Relaxed structures: Fm-3m ScSb(100) on F-43m GaN(110)

5 cells of ScSb(100) on 6 of GaN(110), with [031] along [001]; the film is strained by +2.7% and −3.1% in the plane and +0.3% along its normal. The learned potential PET-MAD placed the film on the substrate, for up to three pairs of terminations. DFT then relaxed up to 6 Å on each side of the interface, with the rest of the substrate held and the rest of the film rigid, and the same atoms of each slab alone.

The interface (72 Ga, 72 N, 20 Sb and 20 Sc atoms), relaxed in r2SCAN+rVV10:
184
Lattice="0 8.993 0 -9.5386 0 0 0 0 43.2" pbc="T T F"
N -9.536 3.362 7.208
N -6.356 3.362 7.208
N -3.177 3.362 7.208
N -9.536 7.858 7.208
N -6.356 7.858 7.208
N -3.177 7.858 7.208
Ga -7.947 2.466 7.436
Ga -4.767 2.466 7.436
Ga -1.588 2.466 7.436
Ga -7.947 6.962 7.436
Ga -4.767 6.962 7.436
Ga -1.588 6.962 7.436
Ga -9.537 0.015 8.766
Ga -6.357 0.015 8.766
Ga -3.177 0.015 8.766
N -7.947 1.116 8.806
N -4.768 1.116 8.806
N -1.588 1.116 8.806
Ga -9.537 4.512 8.766
Ga -6.357 4.512 8.766
Ga -3.177 4.512 8.766
N -7.947 5.612 8.806
N -4.768 5.612 8.806
N -1.588 5.612 8.806
Ga -7.948 2.258 10.418
Ga -4.768 2.258 10.418
Ga -1.589 2.258 10.418
N -6.358 3.382 10.39
N -3.179 3.382 10.39
N 0.001 3.382 10.39
Ga -7.948 6.754 10.418
Ga -4.768 6.754 10.418
Ga -1.589 6.754 10.418
N -6.358 7.878 10.39
N -3.179 7.878 10.39
N 0.001 7.878 10.39
Ga -6.359 0 11.983
Ga -3.179 0 11.983
Ga 0 0 11.983
N -7.949 1.124 11.983
N -4.769 1.124 11.983
N -1.59 1.124 11.983
Ga -6.359 4.497 11.983
Ga -3.179 4.497 11.983
Ga 0 4.497 11.983
N -7.949 5.621 11.983
N -4.769 5.621 11.983
N -1.59 5.621 11.983
Ga -7.949 2.248 13.573
Ga -4.769 2.248 13.573
Ga -1.59 2.248 13.573
N -6.359 3.372 13.573
N -3.179 3.372 13.573
N 0 3.372 13.573
Ga -7.949 6.745 13.573
Ga -4.769 6.745 13.573
Ga -1.59 6.745 13.573
N -6.359 7.869 13.573
N -3.179 7.869 13.573
N 0 7.869 13.573
Ga -6.359 0 15.163
Ga -3.179 0 15.163
Ga 0 0 15.163
N -7.949 1.124 15.163
N -4.769 1.124 15.163
N -1.59 1.124 15.163
Ga -6.359 4.497 15.163
Ga -3.179 4.497 15.163
Ga 0 4.497 15.163
N -7.949 5.621 15.163
N -4.769 5.621 15.163
N -1.59 5.621 15.163
Ga -7.949 2.248 16.753
Ga -4.769 2.248 16.753
Ga -1.59 2.248 16.753
N -6.359 3.372 16.753
N -3.179 3.372 16.753
N 0 3.372 16.753
Ga -7.949 6.745 16.753
Ga -4.769 6.745 16.753
Ga -1.59 6.745 16.753
N -6.359 7.869 16.753
N -3.179 7.869 16.753
N 0 7.869 16.753
Ga -6.359 0 18.343
Ga -3.179 0 18.343
Ga 0 0 18.343
N -7.949 1.124 18.343
N -4.769 1.124 18.343
N -1.59 1.124 18.343
Ga -6.359 4.497 18.343
Ga -3.179 4.497 18.343
Ga 0 4.497 18.343
N -7.949 5.621 18.343
N -4.769 5.621 18.343
N -1.59 5.621 18.343
Ga -4.781 2.242 19.944
Ga -7.953 2.258 19.921
Ga -1.598 2.263 19.914
N -6.36 3.374 19.936
N -3.197 3.369 19.924
N -0.005 3.382 19.93
Ga -7.945 6.745 19.921
Ga -4.78 6.744 19.94
Ga -1.607 6.736 19.936
N -0.011 7.85 19.908
N -6.364 7.875 19.933
N -3.187 7.871 19.935
Ga -6.381 0.025 21.509
Ga -3.18 0.014 21.512
Ga -0.029 0.001 21.465
N -7.984 1.129 21.489
N -4.78 1.12 21.547
N -1.595 1.151 21.496
Ga -3.228 4.487 21.508
Ga 0.001 4.536 21.497
N -7.933 5.621 21.5
N -4.788 5.641 21.545
N -1.63 5.589 21.514
Ga -6.356 4.478 21.554
N -0.067 7.759 22.985
Ga -8.005 2.276 23.093
Ga -1.566 2.337 23.055
N -6.386 3.339 23.136
N -3.239 3.315 23.08
N -9.535 3.479 23.122
Ga -1.655 6.651 23.143
Ga -7.931 6.767 23.065
Ga -4.794 6.793 23.144
N -6.376 7.916 23.117
N -3.159 7.86 23.103
Ga -4.814 2.185 23.198
Ga -0.048 8.931 24.447
Ga -2.988 0.063 24.592
N -8.117 1.1 24.582
N -1.477 1.229 24.579
Ga -3.3 4.404 24.639
N -4.816 5.593 24.643
Ga -6.472 0.122 24.658
Ga -9.521 4.683 24.671
N -7.967 5.841 24.716
N -4.715 0.938 24.802
Ga -6.456 4.431 24.846
N -1.72 5.531 24.765
Sc -0.478 1.781 26.422
Sc -7.937 6.825 26.614
Sb -5.002 6.374 26.658
Sc -4.575 0.369 26.868
Sc -2.009 5.481 26.915
Sb -1.37 8.18 26.91
Sb -3.25 2.927 27.02
Sb -7.329 0.767 27.304
Sb -8.96 4.255 27.292
Sc -6.14 3.486 27.394
Sb -4.164 8.958 29.923
Sc -3.189 2.695 30.017
Sb -8.006 7.11 29.955
Sc -1.314 8.078 30.018
Sc -7.043 0.797 30.138
Sb -0.383 1.748 30.059
Sc -9.027 4.452 30.134
Sb -2.309 5.412 30.052
Sc -5.15 6.268 30.096
Sb -6.109 3.57 30.191
Sb -7.055 0.867 32.966
Sb -3.24 2.666 32.966
Sb -8.963 4.465 32.966
Sb -5.147 6.263 32.966
Sb -1.332 8.062 32.966
Sc -0.377 1.766 33.063
Sc -6.1 3.565 33.063
Sc -2.285 5.363 33.063
Sc -8.008 7.162 33.063
Sc -4.192 8.961 33.063
Sc -7.055 0.874 35.793
Sc -3.239 2.672 35.793
Sc -8.963 4.471 35.793
Sc -5.147 6.27 35.793
Sc -1.332 8.068 35.793
Sb -0.376 1.77 36.105
Sb -6.099 3.568 36.105
Sb -2.284 5.367 36.105
Sb -8.007 7.165 36.105
Sb -4.191 8.964 36.105

The strained slab of Fm-3m ScSb(100) alone (20 Sb and 20 Sc atoms), relaxed in r2SCAN+rVV10:
40
Lattice="0 8.993 0 -9.5386 0 0 0 0 22.4" pbc="T T F"
Sb -7.244 1.019 6.668
Sb -3.429 2.817 6.668
Sb -9.152 4.616 6.668
Sb -5.337 6.415 6.668
Sb -1.521 8.213 6.668
Sc -4.383 0.12 6.947
Sc -0.568 1.918 6.947
Sc -6.291 3.717 6.947
Sc -2.476 5.516 6.947
Sc -8.199 7.314 6.947
Sc -7.247 1.016 9.669
Sc -3.432 2.815 9.669
Sc -9.155 4.613 9.669
Sc -5.34 6.412 9.669
Sc -1.524 8.21 9.669
Sb -4.386 0.117 9.795
Sb -0.57 1.915 9.795
Sb -6.293 3.714 9.795
Sb -2.478 5.512 9.795
Sb -8.201 7.311 9.795
Sb -7.251 1.011 12.627
Sb -3.436 2.81 12.627
Sb -9.159 4.608 12.627
Sb -5.343 6.407 12.627
Sb -1.528 8.205 12.627
Sc -4.388 0.111 12.725
Sc -0.573 1.91 12.725
Sc -6.296 3.708 12.725
Sc -2.481 5.507 12.725
Sc -8.204 7.305 12.725
Sc -7.251 1.017 15.454
Sc -3.435 2.816 15.454
Sc -9.159 4.615 15.454
Sc -5.343 6.413 15.454
Sc -1.528 8.212 15.454
Sb -4.387 0.115 15.766
Sb -0.572 1.913 15.766
Sb -6.295 3.712 15.766
Sb -2.479 5.51 15.766
Sb -8.203 7.309 15.766
